Relaxed structures from a DFT study of gaseous AsMe; name: methylarsenic

They can include metastable forms and fragments. An ion may have rearranged or come apart. Learned potentials proposed many of the starting structures.

The neutral form of AsMe (1 As, 1 C and 3 H atoms, triplet), relaxed in ωB97X-D3(BJ):
5
pbc="F F F"
As 0.559 -0.355 1.666
C -0.052 0.033 -0.154
H -1.125 0.238 -0.155
H 0.143 -0.821 -0.807
H 0.473 0.905 -0.55

The cation of AsMe (1 As, 1 C and 3 H atoms, charge +1, doublet), relaxed in ωB97X-D3(BJ):
5
pbc="F F F"
As 1.021 1.141 -0.782
C -0.131 -0.066 0.075
H 0.493 -0.986 0.107
H -0.357 0.21 1.109
H -1.026 -0.299 -0.508

The anion of AsMe (1 As, 1 C and 3 H atoms, charge -1, doublet), relaxed in ωB97X-D3(BJ):
5
pbc="F F F"
As 0.567 -0.369 1.718
C -0.035 0.032 -0.163
H -1.112 0.237 -0.135
H 0.121 -0.814 -0.839
H 0.458 0.915 -0.581
